Relaxed structures: VMo4

In VMo4, one V atom in 7 was replaced by Zr or Nb. All runs used one cell of 35 atoms, in which the atoms and the lattice relaxed.

VMo4 (R-3m), relaxed in PBEsol:
{"group": "R-3m", "cell": {"a": 4.38, "c": 13.389}, "sites": [["Mo", "6c", 0, 0, 0.2006], ["Mo", "6c", 0, 0, 0.3994], ["V", "3a", 0, 0, 0]]}

VMo4 (R-3m), relaxed in HISS:
{"group": "R-3m", "cell": {"a": 4.375, "c": 13.395}, "sites": [["Mo", "6c", 0, 0, 0.2005], ["Mo", "6c", 0, 0, 0.3993], ["V", "3a", 0, 0, 0]]}

VMo4 (R-3m), relaxed in HSE06:
{"group": "R-3m", "cell": {"a": 4.385, "c": 13.418}, "sites": [["Mo", "6c", 0, 0, 0.2006], ["Mo", "6c", 0, 0, 0.3994], ["V", "3a", 0, 0, 0]]}

Zr substituting for V in VMo4 (R-3m), 1 in 7, relaxed in r2SCAN:
{"group": "R-3", "cell": {"a": 11.719, "c": 13.551}, "sites": [["Mo", "6c", 0, 0, 0.2053], ["Mo", "6c", 0, 0, 0.3994], ["Mo", "18f", 0.0464, 0.8093, 0.4654], ["Mo", "18f", 0.0484, 0.8085, 0.8668], ["Mo", "18f", 0.0486, 0.8101, 0.2672], ["Mo", "18f", 0.0497, 0.806, 0.0675], ["V", "18f", 0.0463, 0.8085, 0.6662], ["Zr", "3a", 0, 0, 0]]}

Zr substituting for V in VMo4 (R-3m), 1 in 7, relaxed in PBEsol:
{"group": "R-3", "cell": {"a": 11.639, "c": 13.458}, "sites": [["Mo", "6c", 0, 0, 0.2049], ["Mo", "6c", 0, 0, 0.3995], ["Mo", "18f", 0.0466, 0.2372, 0.4657], ["Mo", "18f", 0.0483, 0.2398, 0.8666], ["Mo", "18f", 0.0485, 0.2384, 0.2673], ["Mo", "18f", 0.0496, 0.2434, 0.0674], ["V", "18f", 0.0465, 0.2378, 0.6662], ["Zr", "3a", 0, 0, 0]]}

Zr substituting for V in VMo4 (R-3m), 1 in 7, relaxed in HSE06:
{"group": "R-3", "cell": {"a": 11.658, "c": 13.481}, "sites": [["Mo", "6c", 0, 0, 0.2053], ["Mo", "6c", 0, 0, 0.3993], ["Mo", "18f", 0.0463, 0.2371, 0.4656], ["Mo", "18f", 0.0484, 0.2398, 0.8667], ["Mo", "18f", 0.0487, 0.2384, 0.2673], ["Mo", "18f", 0.0499, 0.2441, 0.0676], ["V", "18f", 0.0461, 0.2377, 0.6662], ["Zr", "3a", 0, 0, 0]]}

Nb substituting for V in VMo4 (R-3m), 1 in 7, relaxed in r2SCAN:
{"group": "R-3", "cell": {"a": 11.697, "c": 13.525}, "sites": [["Mo", "6c", 0, 0, 0.2032], ["Mo", "6c", 0, 0, 0.3996], ["Mo", "18f", 0.0472, 0.8096, 0.4658], ["Mo", "18f", 0.048, 0.8086, 0.8668], ["Mo", "18f", 0.048, 0.8098, 0.2673], ["Mo", "18f", 0.0487, 0.8077, 0.0668], ["Nb", "3a", 0, 0, 0], ["V", "18f", 0.0471, 0.8092, 0.6665]]}

Nb substituting for V in VMo4 (R-3m), 1 in 7, relaxed in PBEsol:
{"group": "R-3", "cell": {"a": 11.622, "c": 13.428}, "sites": [["Mo", "6c", 0, 0, 0.203], ["Mo", "6c", 0, 0, 0.3995], ["Mo", "18f", 0.0473, 0.8097, 0.466], ["Mo", "18f", 0.048, 0.8086, 0.8666], ["Mo", "18f", 0.048, 0.8098, 0.2674], ["Mo", "18f", 0.0487, 0.8078, 0.0667], ["Nb", "3a", 0, 0, 0], ["V", "18f", 0.0471, 0.8092, 0.6665]]}

Nb substituting for V in VMo4 (R-3m), 1 in 7, relaxed in HISS:
{"group": "R-3", "cell": {"a": 11.611, "c": 13.436}, "sites": [["Mo", "6c", 0, 0, 0.2033], ["Mo", "6c", 0, 0, 0.3994], ["Mo", "18f", 0.047, 0.8094, 0.466], ["Mo", "18f", 0.0481, 0.8088, 0.8667], ["Mo", "18f", 0.0481, 0.8098, 0.2674], ["Mo", "18f", 0.0489, 0.8075, 0.0669], ["Nb", "3a", 0, 0, 0], ["V", "18f", 0.0469, 0.809, 0.6665]]}

Nb substituting for V in VMo4 (R-3m), 1 in 7, relaxed in HSE06:
{"group": "R-3", "cell": {"a": 11.636, "c": 13.459}, "sites": [["Mo", "6c", 0, 0, 0.2031], ["Mo", "6c", 0, 0, 0.3995], ["Mo", "18f", 0.0471, 0.8095, 0.4659], ["Mo", "18f", 0.048, 0.8098, 0.2673], ["Mo", "18f", 0.048, 0.8087, 0.8667], ["Mo", "18f", 0.0488, 0.8076, 0.0668], ["Nb", "3a", 0, 0, 0], ["V", "18f", 0.047, 0.8091, 0.6665]]}
